Relaxed structures from a DFT study of Si(nPr)Cl3 adsorbed on 4H-SiC(0001), with one OH on each top Si atom

They can include metastable forms and reference structures, such as a clean host or a free molecule. Learned potentials proposed many of the starting structures, and made any amorphous part.

A slab (C51Cl3H31O12Si49), relaxed in r2SCAN+rVV10 with the first 36 atoms held:
146
Lattice="10.6518 0 0 -5.3259 9.2248 0 0 0 32" pbc="T T F"
H 0 0 5
H 5.326 0 5
H 2.663 1.538 5
H 7.989 1.538 5
H 0 3.075 5
H 5.326 3.075 5
H -2.663 4.613 5
H 2.663 4.613 5
H 0 6.15 5
H 5.326 6.15 5
H -2.663 7.688 5
H 2.663 7.688 5
C 0 0 6.098
C 5.326 0 6.098
C 2.663 1.537 6.098
C 7.989 1.537 6.098
C 0 3.075 6.098
C 5.326 3.075 6.098
C -2.663 4.612 6.098
C 2.663 4.612 6.098
C 0 6.15 6.098
C 5.326 6.15 6.098
C -2.663 7.687 6.098
C 2.663 7.687 6.098
Si 3.551 0 6.729
Si 8.877 0 6.729
Si 0.888 1.537 6.729
Si 6.213 1.537 6.729
Si -1.775 3.075 6.729
Si 3.551 3.075 6.729
Si 0.888 4.612 6.729
Si 6.213 4.612 6.729
Si -1.775 6.15 6.729
Si 3.551 6.15 6.729
Si -4.438 7.687 6.729
Si 0.888 7.687 6.729
C 3.551 0.001 8.617
C 8.877 0.001 8.617
C 0.888 1.536 8.617
C 6.214 1.536 8.617
C -1.775 3.076 8.617
C 3.551 3.076 8.617
C 0.888 4.611 8.617
C 6.214 4.611 8.617
C -1.775 6.151 8.617
C 3.551 6.151 8.617
C -4.438 7.686 8.617
C 0.888 7.686 8.617
Si 2.663 1.539 9.246
Si 7.989 1.539 9.246
Si 0 3.073 9.246
Si 5.326 3.073 9.246
Si -2.663 4.614 9.246
Si 2.664 4.614 9.246
Si 0 6.148 9.246
Si 5.326 6.148 9.247
Si -2.663 7.689 9.246
Si 2.663 7.689 9.246
Si -5.325 9.223 9.246
Si 0 9.223 9.246
C 2.663 1.542 11.13
C 7.989 1.542 11.128
C 0 3.071 11.129
C 5.326 3.071 11.13
C -2.663 4.617 11.129
C 2.664 4.617 11.129
C 0.001 6.146 11.129
C 5.326 6.145 11.13
C -2.663 7.692 11.129
C 2.664 7.692 11.13
C 0.001 9.22 11.129
C 5.327 9.22 11.129
Si 1.776 0.006 11.765
Si 7.102 0.006 11.764
Si 4.439 1.531 11.764
Si 9.764 1.531 11.762
Si 1.776 3.082 11.763
Si 7.102 3.082 11.764
Si -0.888 4.607 11.763
Si 4.439 4.606 11.766
Si -3.55 6.156 11.764
Si 1.776 6.156 11.764
Si -0.887 7.681 11.763
Si 4.439 7.681 11.765
C 1.781 0.017 13.658
C 7.108 0.017 13.655
C 4.445 1.52 13.655
C 9.77 1.52 13.652
C 1.781 3.093 13.655
C 7.107 3.092 13.656
C -0.882 4.597 13.655
C 4.444 4.595 13.659
C -3.545 6.166 13.656
C 1.782 6.167 13.656
C -0.881 7.672 13.653
C 4.445 7.67 13.658
Si 2.676 1.557 14.261
Si 8.002 1.557 14.264
Si 0.011 3.056 14.256
Si 5.339 3.054 14.267
Si -2.651 4.632 14.267
Si 2.674 4.632 14.267
Si 0.012 6.133 14.264
Si 5.339 6.13 14.266
Si -2.649 7.706 14.265
Si 2.676 7.707 14.266
Si -5.314 9.207 14.268
Si 0.014 9.205 14.264
O 2.773 1.649 15.911
O 8.112 1.637 15.913
O 0.102 2.97 15.907
O 5.443 2.975 15.916
O -2.546 4.704 15.915
O 2.77 4.706 15.918
O 0.124 6.062 15.912
O 5.446 6.056 15.915
O -2.52 7.765 15.908
O 2.777 7.778 15.915
O -5.218 9.138 15.916
O 0.128 9.136 15.91
H 7.312 2 16.326
H 1.989 2.068 16.298
H -0.71 2.612 16.302
H 4.657 2.584 16.328
H 1.985 5.104 16.326
H 7.308 5.066 16.331
H 4.648 5.694 16.331
H -0.691 5.754 16.338
H 1.978 8.144 16.326
H -0.669 8.798 16.347
H 4.646 8.752 16.329
H -3.326 8.042 16.371
H 0.833 1.549 18.024
H 0.611 4.203 17.982
H 2.797 3.01 18.435
Cl 4.03 0.195 18.884
Cl -4.149 7.732 18.923
C 1.186 1.713 19.048
C 1.111 4.25 18.952
H 1.706 5.165 18.988
C 1.984 3.019 19.167
Si 2.108 0.207 19.585
H 0.287 1.755 19.676
H 0.34 4.323 19.722
H 2.46 3.076 20.151
Cl 2.212 0.124 21.623

A slab (C51Cl3H31O12Si49), relaxed in r2SCAN+rVV10 with the first 36 atoms held:
146
Lattice="10.6518 0 0 -5.3259 9.2248 0 0 0 32" pbc="T T F"
H 0 0 5
H 5.326 0 5
H 2.663 1.538 5
H 7.989 1.538 5
H 0 3.075 5
H 5.326 3.075 5
H -2.663 4.613 5
H 2.663 4.613 5
H 0 6.15 5
H 5.326 6.15 5
H -2.663 7.688 5
H 2.663 7.688 5
C 0 0 6.098
C 5.326 0 6.098
C 2.663 1.537 6.098
C 7.989 1.537 6.098
C 0 3.075 6.098
C 5.326 3.075 6.098
C -2.663 4.612 6.098
C 2.663 4.612 6.098
C 0 6.15 6.098
C 5.326 6.15 6.098
C -2.663 7.687 6.098
C 2.663 7.687 6.098
Si 3.551 0 6.729
Si 8.877 0 6.729
Si 0.888 1.537 6.729
Si 6.213 1.537 6.729
Si -1.775 3.075 6.729
Si 3.551 3.075 6.729
Si 0.888 4.612 6.729
Si 6.213 4.612 6.729
Si -1.775 6.15 6.729
Si 3.551 6.15 6.729
Si -4.438 7.687 6.729
Si 0.888 7.687 6.729
C 3.551 0.001 8.617
C 8.877 0.001 8.617
C 0.888 1.536 8.617
C 6.214 1.536 8.617
C -1.775 3.076 8.617
C 3.551 3.076 8.617
C 0.888 4.611 8.617
C 6.214 4.612 8.617
C -1.775 6.151 8.617
C 3.551 6.151 8.617
C -4.438 7.686 8.617
C 0.888 7.686 8.617
Si 2.663 1.539 9.246
Si 7.989 1.539 9.246
Si 0 3.073 9.247
Si 5.327 3.074 9.246
Si -2.663 4.614 9.246
Si 2.663 4.614 9.246
Si 0.001 6.148 9.246
Si 5.326 6.149 9.246
Si -2.663 7.689 9.246
Si 2.663 7.689 9.247
Si -5.326 9.223 9.247
Si 0.001 9.223 9.245
C 2.663 1.542 11.128
C 7.99 1.542 11.13
C 0.001 3.071 11.13
C 5.327 3.071 11.129
C -2.663 4.617 11.129
C 2.663 4.617 11.129
C 0.001 6.146 11.13
C 5.326 6.146 11.13
C -2.663 7.692 11.13
C 2.664 7.692 11.13
C 0.001 9.22 11.128
C 5.326 9.22 11.13
Si 1.776 0.006 11.764
Si 7.102 0.006 11.765
Si 4.439 1.53 11.76
Si 9.765 1.531 11.765
Si 1.776 3.081 11.765
Si 7.102 3.081 11.764
Si -0.887 4.606 11.765
Si 4.438 4.607 11.764
Si -3.55 6.156 11.765
Si 1.776 6.156 11.765
Si -0.887 7.681 11.764
Si 4.439 7.681 11.765
C 4.445 1.519 13.648
C 1.781 0.017 13.656
C 7.107 0.016 13.657
C 9.77 1.521 13.658
C 1.782 3.091 13.657
C 7.108 3.091 13.656
C -0.883 4.596 13.656
C 4.444 4.597 13.655
C -3.545 6.166 13.657
C 1.781 6.166 13.657
C -0.882 7.671 13.655
C 4.444 7.671 13.658
Si 2.678 1.556 14.261
Si 8.002 1.556 14.267
Si 0.013 3.057 14.267
Si 5.337 3.054 14.256
Si -2.651 4.631 14.267
Si 2.675 4.631 14.268
Si 0.011 6.131 14.265
Si 5.339 6.131 14.265
Si -2.65 7.707 14.266
Si 2.675 7.706 14.267
Si -5.313 9.207 14.266
Si 0.012 9.205 14.264
O 2.815 1.62 15.907
O 8.109 1.623 15.915
O 0.125 2.995 15.911
O 5.417 2.961 15.905
O -2.554 4.704 15.916
O 2.782 4.707 15.917
O 0.114 6.065 15.912
O 5.443 6.053 15.914
O -2.547 7.779 15.915
O 2.783 7.778 15.915
O -5.201 9.135 15.915
O 0.106 9.132 15.915
H 7.307 1.963 16.34
H 4.636 2.519 16.278
H -0.664 2.642 16.349
H 1.982 5.053 16.344
H 7.309 5.094 16.323
H -0.668 5.676 16.333
H 4.63 5.716 16.324
H -3.344 8.146 16.328
H 1.979 8.122 16.334
H -0.689 8.744 16.315
H 4.647 8.792 16.335
H 2.013 1.913 16.367
H 3.941 3.858 18.015
H 6.473 3.031 18.171
H 4.436 1.503 18.442
Cl 1.255 1.7 18.83
Cl 1.104 5.009 18.967
H 6.821 1.56 19.094
C 6.249 2.49 19.092
C 3.927 3.506 19.052
C 4.752 2.22 19.206
Si 2.166 3.372 19.584
H 4.358 4.312 19.66
H 6.598 3.1 19.928
H 4.541 1.747 20.171
Cl 2.043 3.257 21.619

A slab (C51Cl3H31O12Si49), relaxed in r2SCAN+rVV10 with the first 36 atoms held:
146
Lattice="10.6518 0 0 -5.3259 9.2248 0 0 0 32" pbc="T T F"
H 0 0 5
H 5.326 0 5
H 2.663 1.538 5
H 7.989 1.538 5
H 0 3.075 5
H 5.326 3.075 5
H -2.663 4.613 5
H 2.663 4.613 5
H 0 6.15 5
H 5.326 6.15 5
H -2.663 7.688 5
H 2.663 7.688 5
C 0 0 6.098
C 5.326 0 6.098
C 2.663 1.537 6.098
C 7.989 1.537 6.098
C 0 3.075 6.098
C 5.326 3.075 6.098
C -2.663 4.612 6.098
C 2.663 4.612 6.098
C 0 6.15 6.098
C 5.326 6.15 6.098
C -2.663 7.687 6.098
C 2.663 7.687 6.098
Si 3.551 0 6.729
Si 8.877 0 6.729
Si 0.888 1.537 6.729
Si 6.213 1.537 6.729
Si -1.775 3.075 6.729
Si 3.551 3.075 6.729
Si 0.888 4.612 6.729
Si 6.213 4.612 6.729
Si -1.775 6.15 6.729
Si 3.551 6.15 6.729
Si -4.438 7.687 6.729
Si 0.888 7.687 6.729
C 3.551 0.001 8.617
C 8.877 0.001 8.617
C 0.888 1.536 8.617
C 6.214 1.536 8.617
C -1.775 3.076 8.617
C 3.551 3.076 8.617
C 0.888 4.611 8.617
C 6.214 4.611 8.617
C -1.775 6.151 8.617
C 3.551 6.151 8.617
C -4.438 7.686 8.617
C 0.888 7.686 8.617
Si 2.663 1.539 9.246
Si 7.989 1.539 9.246
Si 0 3.073 9.246
Si 5.326 3.073 9.246
Si -2.663 4.614 9.246
Si 2.663 4.614 9.246
Si 0 6.148 9.246
Si 5.326 6.148 9.246
Si -2.663 7.689 9.246
Si 2.663 7.689 9.246
Si -5.326 9.223 9.246
Si 0 9.223 9.246
C 2.663 1.542 11.13
C 7.989 1.542 11.129
C 0 3.07 11.13
C 5.326 3.071 11.129
C -2.663 4.617 11.129
C 2.663 4.617 11.129
C 0 6.146 11.129
C 5.326 6.145 11.129
C -2.663 7.692 11.13
C 2.663 7.692 11.13
C 0.001 9.22 11.129
C 5.326 9.22 11.13
Si 1.775 0.006 11.766
Si 7.101 0.006 11.764
Si 4.439 1.531 11.764
Si 9.764 1.531 11.764
Si 1.776 3.081 11.764
Si 7.101 3.081 11.763
Si -0.888 4.607 11.764
Si 4.438 4.606 11.764
Si -3.55 6.157 11.763
Si 1.775 6.156 11.764
Si -0.887 7.681 11.764
Si 4.439 7.681 11.764
C 1.779 0.017 13.66
C 7.107 0.017 13.657
C 4.445 1.52 13.654
C 9.77 1.521 13.655
C 1.782 3.092 13.656
C 7.107 3.092 13.654
C -0.882 4.596 13.655
C 4.444 4.595 13.657
C -3.545 6.168 13.654
C 1.78 6.166 13.655
C -0.882 7.671 13.655
C 4.443 7.67 13.655
Si 2.677 1.556 14.264
Si 8.001 1.558 14.264
Si 0.014 3.056 14.26
Si 5.339 3.055 14.264
Si -2.652 4.633 14.261
Si 2.675 4.632 14.268
Si 0.012 6.131 14.266
Si 5.339 6.13 14.263
Si -2.65 7.706 14.267
Si 2.674 7.706 14.263
Si 0.012 9.205 14.266
Si 5.335 9.204 14.268
O 2.801 1.628 15.91
O 8.096 1.643 15.915
O 0.109 2.977 15.91
O 5.446 2.977 15.913
O -2.558 4.708 15.91
O 2.776 4.709 15.916
O 0.124 6.056 15.914
O 5.452 6.059 15.911
O -2.526 7.769 15.913
O 2.783 7.775 15.911
O -5.233 9.129 15.917
O 0.116 9.129 15.914
H 7.292 2.015 16.313
H -0.707 2.63 16.302
H 4.649 2.608 16.326
H 1.978 5.081 16.324
H 7.297 5.085 16.318
H -0.681 5.719 16.338
H 4.655 5.71 16.338
H 1.991 8.141 16.334
H 4.655 8.68 16.316
H -0.683 8.762 16.324
H 1.997 1.939 16.352
H -3.31 8.119 16.364
H -1.367 4.105 18.036
H 9.539 1.483 18.062
H 0.819 2.953 18.608
Cl 2.033 0.11 18.83
Cl 4.506 7.649 18.947
C -0.923 4.148 19.032
C -0.799 1.617 19.103
H -0.352 5.076 19.109
C -0.036 2.935 19.289
Si 0.138 0.109 19.6
H 8.933 1.619 19.7
H -1.739 4.196 19.756
H 0.374 2.988 20.303
Cl 0.308 0.004 21.632

A slab (C51Cl3H31O12Si49), relaxed in r2SCAN+rVV10 with the first 36 atoms held:
146
Lattice="10.6518 0 0 -5.3259 9.2248 0 0 0 32" pbc="T T F"
H 0 0 5
H 5.326 0 5
H 2.663 1.538 5
H 7.989 1.538 5
H 0 3.075 5
H 5.326 3.075 5
H -2.663 4.613 5
H 2.663 4.613 5
H 0 6.15 5
H 5.326 6.15 5
H -2.663 7.688 5
H 2.663 7.688 5
C 0 0 6.098
C 5.326 0 6.098
C 2.663 1.537 6.098
C 7.989 1.537 6.098
C 0 3.075 6.098
C 5.326 3.075 6.098
C -2.663 4.612 6.098
C 2.663 4.612 6.098
C 0 6.15 6.098
C 5.326 6.15 6.098
C -2.663 7.687 6.098
C 2.663 7.687 6.098
Si 3.551 0 6.729
Si 8.877 0 6.729
Si 0.888 1.537 6.729
Si 6.213 1.537 6.729
Si -1.775 3.075 6.729
Si 3.551 3.075 6.729
Si 0.888 4.612 6.729
Si 6.213 4.612 6.729
Si -1.775 6.15 6.729
Si 3.551 6.15 6.729
Si -4.438 7.687 6.729
Si 0.888 7.687 6.729
C 3.551 0.001 8.617
C 8.877 0.001 8.617
C 0.887 1.536 8.617
C 6.213 1.536 8.617
C -1.776 3.076 8.617
C 3.551 3.076 8.617
C 0.888 4.611 8.617
C 6.213 4.611 8.617
C -1.776 6.151 8.617
C 3.551 6.151 8.617
C -4.438 7.686 8.617
C 0.888 7.686 8.617
Si 2.663 1.539 9.245
Si 7.989 1.539 9.246
Si 0 3.073 9.246
Si 5.326 3.073 9.246
Si -2.663 4.614 9.246
Si 2.663 4.614 9.245
Si 0 6.148 9.246
Si 5.326 6.148 9.246
Si -2.663 7.689 9.246
Si 2.663 7.689 9.245
Si -5.326 9.223 9.246
Si 0 9.223 9.246
C 2.663 1.541 11.128
C 7.989 1.542 11.13
C 0 3.07 11.129
C 5.326 3.07 11.129
C -2.663 4.616 11.13
C 2.663 4.617 11.128
C -0.001 6.145 11.129
C 5.326 6.146 11.129
C -2.663 7.692 11.129
C 2.663 7.692 11.128
C 0 9.22 11.129
C 5.326 9.221 11.13
Si 1.775 0.006 11.764
Si 7.101 0.005 11.764
Si 4.438 1.53 11.763
Si 9.764 1.531 11.765
Si 1.775 3.081 11.762
Si 7.101 3.081 11.764
Si -0.888 4.606 11.765
Si 4.438 4.606 11.764
Si -3.551 6.156 11.764
Si 1.775 6.156 11.762
Si -0.888 7.681 11.764
Si 4.438 7.681 11.764
C 1.78 0.017 13.657
C 7.105 0.015 13.655
C 4.443 1.52 13.654
C 9.769 1.522 13.657
C 1.78 3.091 13.652
C 7.105 3.091 13.656
C -0.884 4.595 13.658
C 4.444 4.596 13.656
C -3.546 6.167 13.655
C 1.78 6.166 13.652
C -0.883 7.67 13.656
C 4.443 7.672 13.656
Si 2.675 1.558 14.263
Si 8 1.555 14.264
Si 0.013 3.056 14.265
Si 5.336 3.055 14.264
Si -2.654 4.631 14.264
Si 2.673 4.632 14.261
Si 0.012 6.13 14.265
Si 5.337 6.132 14.262
Si -2.652 7.707 14.265
Si 2.674 7.705 14.264
Si -5.315 9.207 14.267
Si 0.011 9.205 14.264
O 2.781 1.636 15.913
O 8.104 1.622 15.91
O 0.142 2.996 15.91
O 5.419 2.968 15.915
O -2.572 4.708 15.914
O 2.772 4.708 15.908
O 0.139 6.067 15.91
O 5.447 6.063 15.912
O -2.55 7.778 15.914
O 2.783 7.777 15.913
O -5.208 9.136 15.916
O 0.111 9.132 15.914
H 7.294 1.945 16.332
H 1.988 2.016 16.324
H 4.621 2.571 16.301
H 1.968 5.064 16.32
H 7.317 5.171 16.298
H 4.638 5.734 16.335
H 1.978 8.121 16.331
H -3.343 8.156 16.327
H -0.686 8.761 16.324
H 4.636 8.798 16.332
H -0.647 2.673 16.371
H -0.646 5.724 16.366
H 6.641 3.655 18
H 4.169 4.457 18.023
H 6.135 5.991 18.591
Cl -1.391 5.845 18.881
Cl -1.123 2.532 18.995
C 4.316 4.908 19.007
C 6.655 3.951 19.054
H 3.715 5.819 19.054
C 5.789 5.2 19.264
H 6.249 3.103 19.62
Si -2.247 4.13 19.602
H 3.921 4.208 19.747
H 5.917 5.583 20.281
Cl -2.148 4.224 21.64
